Relaxed structures from a DFT study of the intrinsic stacking fault on (111) in a random fcc Ir0.25Rh0.75 alloy

They can include metastable forms and reference structures, such as a clean host or a free molecule. Learned potentials proposed many of the starting structures, and made any amorphous part.

The alloy (18 Ir and 54 Rh atoms), relaxed in r2SCAN:
72
Lattice="8.0887 -4.67 0 0 9.3401 0 1.3481 0.7783 13.196" pbc="T T T"
Ir 8.093 -1.563 1.111
Ir 5.397 -1.55 1.109
Rh 1.345 0.771 1.12
Rh 4.048 0.769 1.105
Rh 6.736 0.78 1.11
Rh 2.685 3.108 1.126
Rh 5.389 3.125 1.113
Rh 8.091 3.114 1.123
Rh 1.338 5.446 1.118
Rh 4.046 5.447 1.114
Ir 6.738 5.452 1.098
Rh 2.689 7.782 1.111
Rh 8.087 -3.112 3.308
Rh 4.046 -0.788 3.304
Rh 6.733 -0.775 3.301
Rh 2.695 1.559 3.315
Rh 5.388 1.562 3.314
Rh 8.095 1.56 3.309
Ir 1.346 3.89 3.306
Ir 4.039 3.889 3.312
Rh 6.741 3.896 3.3
Rh 2.692 6.22 3.31
Ir 5.384 6.211 3.297
Rh 1.353 8.549 3.308
Rh 6.736 -2.336 5.511
Rh 2.699 0.003 5.509
Ir 5.385 0.012 5.509
Rh 8.086 -0.003 5.506
Ir 1.355 2.344 5.515
Ir 4.048 2.335 5.512
Rh 6.744 2.326 5.511
Rh 2.7 4.669 5.509
Rh 5.399 4.67 5.505
Rh 8.094 4.668 5.513
Rh 1.35 7.012 5.519
Rh 4.045 7.018 5.502
Rh 5.401 -1.556 7.694
Ir 8.091 -1.568 7.695
Rh 1.343 0.78 7.719
Rh 4.053 0.785 7.702
Rh 6.751 0.774 7.702
Ir 2.695 3.107 7.704
Rh 5.392 3.125 7.698
Rh 8.089 3.114 7.716
Rh 1.346 5.442 7.713
Rh 4.049 5.45 7.705
Ir 6.732 5.457 7.698
Rh 2.694 7.78 7.705
Rh 8.092 -3.12 9.9
Rh 4.037 -0.78 9.889
Rh 6.737 -0.767 9.896
Ir 2.705 1.548 9.895
Rh 5.397 1.556 9.904
Ir 8.093 1.568 9.907
Rh 1.348 3.891 9.893
Rh 4.039 3.887 9.896
Rh 6.747 3.898 9.894
Rh 2.692 6.231 9.901
Rh 5.386 6.222 9.901
Ir 1.362 8.552 9.901
Rh 5.391 -1.552 12.112
Ir 8.079 -1.559 12.129
Rh 1.349 0.772 12.1
Rh 4.051 0.783 12.11
Ir 6.738 0.786 12.102
Rh 2.698 3.112 12.112
Rh 5.397 3.12 12.125
Rh 8.089 3.113 12.106
Rh 1.349 5.447 12.117
Rh 4.049 5.448 12.116
Ir 6.73 5.449 12.119
Rh 2.7 7.783 12.117

The alloy (18 Ir and 54 Rh atoms), relaxed in r2SCAN:
72
Lattice="8.0887 -4.67 0 0 9.34 0 -1.3481 0.7783 13.1948" pbc="T T T"
Rh 1.355 -0.77 1.139
Rh 4.045 -0.784 1.142
Rh 6.742 -0.784 1.141
Rh 0.008 1.557 1.13
Ir 2.691 1.562 1.126
Ir 5.389 1.555 1.126
Ir 1.341 3.895 1.134
Rh 4.036 3.893 1.145
Rh 6.747 3.893 1.135
Rh 0.005 6.228 1.129
Rh 2.693 6.229 1.139
Rh 5.393 6.223 1.137
Rh 4.056 -2.332 3.336
Rh 6.732 -2.34 3.334
Rh 2.699 0.007 3.318
Ir 5.398 0 3.328
Rh 1.357 2.333 3.317
Ir 4.054 2.33 3.323
Rh 6.735 2.336 3.334
Rh 0.011 4.666 3.331
Rh 2.695 4.672 3.334
Ir 5.387 4.667 3.322
Rh 1.348 7.01 3.339
Rh -0.008 9.331 3.34
Ir 5.39 -1.548 5.526
Rh 1.344 0.775 5.526
Rh 4.049 0.775 5.513
Rh 6.748 0.766 5.516
Rh 0.008 3.11 5.529
Rh 2.7 3.113 5.517
Rh 5.398 3.115 5.522
Ir 1.35 5.449 5.521
Rh 6.736 5.448 5.523
Rh 4.044 5.458 5.525
Ir 0.007 7.771 5.533
Rh 2.688 7.783 5.522
Ir 5.402 -3.111 7.718
Rh 1.345 -0.774 7.73
Rh 4.051 -0.78 7.716
Rh 6.732 -0.789 7.724
Ir 0.001 1.559 7.731
Rh 2.692 1.554 7.72
Rh 5.39 1.562 7.738
Rh 1.348 3.889 7.726
Rh 4.045 3.897 7.73
Ir 6.74 3.898 7.723
Rh -0.002 6.237 7.722
Rh 2.692 6.221 7.735
Rh 6.739 -2.338 9.909
Rh 0.006 0 9.91
Rh 2.7 -0.011 9.916
Rh 5.395 0.003 9.923
Rh 1.348 2.339 9.916
Rh 4.035 2.339 9.922
Ir 6.739 2.339 9.931
Rh -0.007 4.685 9.921
Ir 2.679 4.67 9.928
Rh 5.386 4.663 9.918
Ir 1.354 7.005 9.924
Rh 4.042 6.999 9.911
Rh 2.696 -1.551 12.112
Rh 5.389 -1.557 12.107
Rh 1.348 0.787 12.121
Rh 4.047 0.776 12.111
Ir 6.738 0.77 12.121
Rh 0 3.112 12.124
Ir 2.703 3.109 12.107
Ir 5.393 3.11 12.125
Rh 6.735 5.448 12.106
Rh 1.347 5.45 12.115
Rh 4.048 5.45 12.108
Rh -0.001 7.788 12.105

The alloy (18 Ir and 54 Rh atoms), relaxed in r2SCAN:
72
Lattice="8.0887 -4.67 0 0 9.34 0 0 -1.5567 13.1951" pbc="T T T"
Rh 6.743 -3.879 1.117
Rh 2.697 -1.558 1.108
Rh 5.391 -1.557 1.126
Rh 1.352 0.775 1.114
Ir 4.034 0.77 1.122
Ir 6.74 0.783 1.116
Rh 0.005 3.11 1.112
Ir 2.698 3.108 1.114
Rh 5.389 3.12 1.111
Rh 8.086 3.117 1.122
Rh 1.353 5.442 1.109
Rh 4.037 5.448 1.107
Rh 8.087 -4.669 3.335
Rh 4.049 -2.337 3.321
Ir 6.74 -2.332 3.34
Rh 2.699 -0.012 3.332
Ir 5.392 -0.003 3.322
Rh 8.076 0.005 3.335
Rh 1.345 2.335 3.328
Rh 4.042 2.334 3.333
Ir 6.741 2.336 3.322
Rh 2.701 4.668 3.33
Rh 5.406 4.676 3.337
Rh 1.35 7.004 3.34
Ir 6.736 -3.878 5.523
Rh 2.691 -1.559 5.533
Rh 5.396 -1.555 5.514
Rh 1.357 0.778 5.534
Rh 4.047 0.781 5.523
Rh 6.744 0.786 5.525
Rh 0.007 3.106 5.52
Ir 2.696 3.115 5.528
Rh 5.391 3.125 5.523
Rh 8.084 3.116 5.523
Ir 1.354 5.437 5.528
Rh 4.034 5.447 5.526
Rh 5.401 -3.114 7.715
Rh 8.084 -3.125 7.716
Ir 1.35 -0.777 7.727
Rh 4.041 -0.782 7.716
Rh 6.742 -0.773 7.727
Rh 2.701 1.553 7.715
Rh 5.395 1.562 7.725
Ir 8.087 1.565 7.714
Rh 1.349 3.901 7.717
Rh 4.043 3.89 7.725
Ir 6.751 3.899 7.707
Rh 2.693 6.234 7.719
Rh 8.087 -4.675 9.909
Rh 4.047 -2.348 9.923
Rh 6.743 -2.333 9.926
Rh 2.697 0.001 9.926
Rh 5.386 0.002 9.926
Rh 1.344 2.347 9.927
Ir 4.031 2.334 9.923
Rh 6.737 2.328 9.922
Ir 0.001 4.674 9.925
Ir 2.703 4.666 9.92
Rh 5.394 4.662 9.917
Rh 1.356 7 9.912
Rh 6.742 -3.892 12.107
Rh 2.698 -1.556 12.121
Rh 5.39 -1.552 12.126
Ir 8.072 -1.553 12.12
Rh 1.343 0.78 12.119
Ir 4.041 0.782 12.123
Ir 6.746 0.772 12.114
Rh 2.698 3.103 12.115
Rh 5.397 3.111 12.11
Rh 8.085 3.113 12.115
Rh 1.349 5.443 12.105
Rh 4.042 5.443 12.106

The alloy (18 Ir and 54 Rh atoms), relaxed in r2SCAN:
72
Lattice="8.0887 -4.67 0 0 9.34 0 1.3481 0.7783 13.1951" pbc="T T T"
Rh 5.392 -1.558 1.126
Rh 8.09 -1.554 1.112
Rh 1.355 0.784 1.113
Ir 4.042 0.786 1.123
Ir 6.744 0.766 1.12
Ir 2.701 3.112 1.116
Rh 5.398 3.111 1.123
Rh 8.091 3.119 1.114
Rh 1.355 5.446 1.112
Rh 6.743 5.445 1.121
Rh 4.037 5.453 1.109
Rh 2.7 7.79 1.108
Rh 8.083 -3.119 3.317
Rh 4.044 -0.779 3.318
Ir 6.742 -0.785 3.32
Rh 2.701 1.561 3.291
Ir 5.398 1.559 3.311
Rh 8.081 1.559 3.295
Rh 1.338 3.891 3.308
Rh 4.047 3.895 3.317
Ir 6.747 3.89 3.313
Rh 2.698 6.233 3.325
Rh 5.394 6.218 3.305
Rh 1.345 8.561 3.314
Rh 5.385 -1.561 5.522
Ir 8.084 -1.554 5.519
Rh 1.352 0.784 5.532
Rh 4.044 0.781 5.53
Rh 6.74 0.768 5.525
Rh 2.693 3.125 5.536
Rh 5.395 3.118 5.512
Rh 8.097 3.108 5.527
Rh 1.351 5.444 5.527
Rh 6.735 5.444 5.528
Ir 4.038 5.452 5.532
Ir 2.7 7.776 5.53
Ir 8.096 -3.11 7.704
Rh 4.039 -0.771 7.72
Rh 6.747 -0.782 7.72
Ir 2.698 1.558 7.728
Rh 5.39 1.553 7.723
Rh 8.086 1.561 7.731
Rh 1.338 3.878 7.718
Rh 4.047 3.886 7.715
Rh 6.742 3.891 7.737
Rh 2.694 6.236 7.718
Rh 5.39 6.219 7.725
Ir 1.345 8.568 7.711
Rh 6.74 -2.342 9.908
Rh 2.699 -0.005 9.904
Rh 5.393 -0.013 9.918
Rh 8.091 0.005 9.916
Rh 1.344 2.332 9.906
Rh 4.043 2.337 9.913
Rh 6.734 2.336 9.922
Rh 2.692 4.681 9.92
Ir 5.378 4.671 9.919
Rh 8.085 4.667 9.911
Ir 1.348 7.009 9.922
Ir 4.051 7.001 9.908
Rh 5.392 -1.559 12.11
Rh 8.09 -1.556 12.116
Rh 1.349 0.78 12.117
Rh 4.048 0.786 12.122
Rh 6.739 0.784 12.131
Rh 2.694 3.118 12.121
Ir 5.392 3.121 12.117
Ir 8.098 3.108 12.119
Rh 4.048 5.443 12.12
Rh 6.747 5.447 12.113
Ir 1.336 5.452 12.115
Rh 2.702 7.781 12.106

The alloy (18 Ir and 54 Rh atoms), relaxed in r2SCAN:
72
Lattice="8.0887 -4.67 0 0 9.34 0 -1.3481 0.7783 13.1956" pbc="T T T"
Rh 5.389 -1.555 1.126
Rh 2.697 -1.548 1.118
Rh 1.35 0.783 1.114
Ir 4.038 0.784 1.12
Ir 6.74 0.77 1.112
Rh -0.001 3.116 1.123
Ir 2.698 3.109 1.118
Rh 5.391 3.11 1.119
Rh 1.351 5.446 1.114
Rh 6.741 5.447 1.124
Rh 4.035 5.453 1.116
Rh -0.004 7.788 1.119
Rh 5.404 -3.109 3.305
Rh 4.047 -0.774 3.308
Ir 6.742 -0.778 3.322
Rh 2.699 1.547 3.298
Rh -0.012 1.552 3.322
Ir 5.396 1.557 3.314
Rh 1.354 3.889 3.308
Rh 4.037 3.895 3.318
Ir 6.729 3.894 3.306
Rh -0.013 6.234 3.31
Rh 2.693 6.23 3.325
Rh 1.337 8.556 3.317
Ir 6.743 -2.328 5.515
Rh 2.696 -0.013 5.502
Rh 5.392 0.003 5.494
Rh 1.349 2.335 5.512
Rh 4.029 2.333 5.508
Rh 6.746 2.343 5.508
Rh 0.006 4.676 5.502
Ir 2.688 4.669 5.498
Rh 5.386 4.674 5.508
Ir 1.362 6.998 5.502
Rh 4.041 6.997 5.516
Rh 0.003 9.337 5.507
Ir 5.405 -3.106 7.715
Rh 1.347 -0.777 7.715
Rh 4.051 -0.774 7.729
Rh 6.743 -0.784 7.719
Rh 2.693 1.545 7.724
Ir -0.002 1.553 7.718
Rh 5.394 1.559 7.729
Rh 1.354 3.881 7.723
Rh 4.042 3.896 7.72
Ir 6.731 3.9 7.735
Rh -0.001 6.231 7.725
Rh 2.703 6.231 7.719
Rh 6.743 -2.336 9.913
Rh 2.7 -0.014 9.923
Rh 5.4 0.007 9.92
Rh 1.351 2.336 9.913
Rh 4.038 2.336 9.922
Ir 6.744 2.34 9.92
Rh 0.001 4.683 9.922
Ir 2.684 4.671 9.925
Rh 5.39 4.667 9.909
Ir 1.358 6.999 9.916
Rh 4.048 6.999 9.91
Rh 0.007 9.334 9.903
Rh 6.742 -3.891 12.115
Rh 5.393 -1.556 12.107
Rh 1.352 0.784 12.108
Rh 4.041 0.779 12.124
Ir 6.73 0.78 12.112
Rh -0.003 3.118 12.114
Ir 2.696 3.117 12.112
Ir 5.403 3.108 12.108
Rh 1.352 5.442 12.111
Rh 4.053 5.444 12.103
Rh 0.006 7.779 12.102
Rh 2.695 7.777 12.107

The alloy (18 Ir and 54 Rh atoms), relaxed in r2SCAN:
72
Lattice="8.0887 -4.67 0 0 9.34 0 0 -1.5567 13.1952" pbc="T T T"
Rh 6.742 -3.891 1.119
Rh 5.392 -1.557 1.118
Rh 2.699 -1.548 1.111
Rh 1.352 0.783 1.11
Ir 4.038 0.785 1.113
Ir 6.741 0.773 1.103
Rh 0 3.121 1.112
Ir 2.7 3.112 1.11
Rh 5.392 3.108 1.112
Rh 8.086 3.118 1.116
Rh 1.353 5.449 1.107
Rh 4.04 5.452 1.107
Rh 5.402 -3.11 3.313
Rh 8.079 -3.12 3.327
Rh 1.339 -0.787 3.32
Rh 4.045 -0.777 3.311
Ir 6.745 -0.783 3.317
Rh 2.702 1.548 3.305
Ir 5.398 1.55 3.31
Rh 8.08 1.559 3.313
Rh 1.357 3.886 3.311
Rh 4.041 3.894 3.317
Ir 6.733 3.891 3.312
Rh 2.694 6.23 3.322
Rh 8.083 -4.673 5.517
Rh 4.033 -2.338 5.507
Ir 6.732 -2.329 5.516
Rh 2.693 -0.001 5.513
Rh 5.396 -0.004 5.499
Rh 1.355 2.335 5.514
Rh 4.046 2.337 5.5
Rh 6.747 2.333 5.503
Rh 0.005 4.657 5.497
Ir 2.694 4.671 5.503
Rh 5.387 4.679 5.506
Ir 1.353 6.99 5.52
Ir 6.742 -3.898 7.7
Rh 5.385 -1.561 7.694
Rh 8.079 -1.567 7.702
Rh 2.692 -1.542 7.702
Ir 1.346 0.778 7.709
Rh 4.04 0.784 7.705
Rh 6.744 0.775 7.708
Rh 2.7 3.109 7.703
Rh 5.407 3.111 7.701
Rh 1.35 5.448 7.704
Rh 4.045 5.448 7.707
Ir 0 7.793 7.691
Rh 8.087 -4.674 9.904
Rh 4.031 -2.34 9.925
Rh 6.736 -2.338 9.916
Rh 2.7 0.006 9.924
Rh 5.394 0.001 9.917
Rh 1.357 2.338 9.918
Ir 4.048 2.348 9.919
Rh 6.745 2.333 9.914
Ir 0.007 4.665 9.931
Ir 2.7 4.672 9.913
Rh 5.387 4.672 9.917
Rh 1.349 6.999 9.915
Rh 6.741 -3.89 12.112
Rh 5.386 -1.553 12.122
Ir 8.076 -1.554 12.108
Rh 2.697 -1.543 12.116
Rh 1.343 0.784 12.124
Ir 4.043 0.787 12.106
Ir 6.752 0.775 12.107
Rh 2.701 3.108 12.108
Rh 5.404 3.112 12.108
Rh 1.351 5.445 12.099
Rh 4.041 5.447 12.11
Rh -0.001 7.788 12.124

The alloy (18 Ir and 54 Rh atoms), relaxed in r2SCAN:
72
Lattice="8.0887 -4.67 0 0 9.34 0 1.3481 0.7783 13.1948" pbc="T T T"
Rh 5.39 -1.559 1.121
Rh 8.088 -1.548 1.112
Rh 1.349 0.779 1.113
Ir 4.033 0.783 1.109
Ir 6.741 0.773 1.104
Ir 2.696 3.109 1.113
Rh 5.387 3.104 1.112
Rh 8.082 3.116 1.114
Rh 1.351 5.445 1.113
Rh 6.739 5.447 1.125
Rh 4.037 5.451 1.11
Rh 2.698 7.787 1.118
Rh 8.076 -3.117 3.312
Rh 4.042 -0.774 3.298
Ir 6.74 -0.779 3.308
Rh 2.7 1.551 3.297
Ir 5.395 1.55 3.304
Rh 8.08 1.558 3.304
Rh 1.355 3.887 3.305
Rh 4.04 3.893 3.308
Ir 6.732 3.89 3.305
Rh 2.695 6.23 3.318
Rh 5.4 6.23 3.313
Rh 1.337 8.553 3.318
Ir 6.737 -2.328 5.512
Rh 2.694 -0.003 5.515
Rh 5.397 -0.002 5.496
Rh 8.094 -0.008 5.506
Rh 1.356 2.335 5.512
Rh 4.045 2.338 5.506
Rh 6.748 2.338 5.507
Ir 2.695 4.673 5.509
Rh 5.393 4.682 5.51
Rh 8.087 4.671 5.515
Ir 1.356 6.996 5.517
Rh 4.038 7.003 5.515
Rh 5.402 -1.556 7.692
Rh 8.085 -1.567 7.696
Ir 1.351 0.78 7.713
Rh 4.043 0.776 7.694
Rh 6.743 0.786 7.719
Rh 2.702 3.109 7.701
Rh 5.397 3.118 7.703
Ir 8.091 3.12 7.7
Rh 4.046 5.44 7.718
Rh 1.349 5.458 7.699
Ir 6.757 5.451 7.701
Rh 2.697 7.788 7.71
Rh 8.087 -3.102 9.89
Rh 4.049 -0.783 9.897
Rh 6.74 -0.773 9.896
Rh 2.697 1.557 9.891
Rh 5.385 1.553 9.897
Ir 8.092 1.555 9.897
Rh 1.354 3.9 9.904
Ir 4.04 3.888 9.897
Rh 6.732 3.888 9.908
Ir 2.706 6.22 9.903
Rh 5.393 6.23 9.888
Rh 1.352 8.558 9.897
Rh 5.396 -1.561 12.116
Rh 8.088 -1.559 12.114
Rh 1.344 0.775 12.123
Rh 4.04 0.77 12.115
Rh 6.741 0.78 12.117
Rh 2.694 3.111 12.113
Ir 5.388 3.118 12.114
Ir 8.084 3.123 12.112
Rh 4.043 5.446 12.106
Ir 1.343 5.45 12.104
Rh 6.749 5.453 12.12
Rh 2.701 7.783 12.111
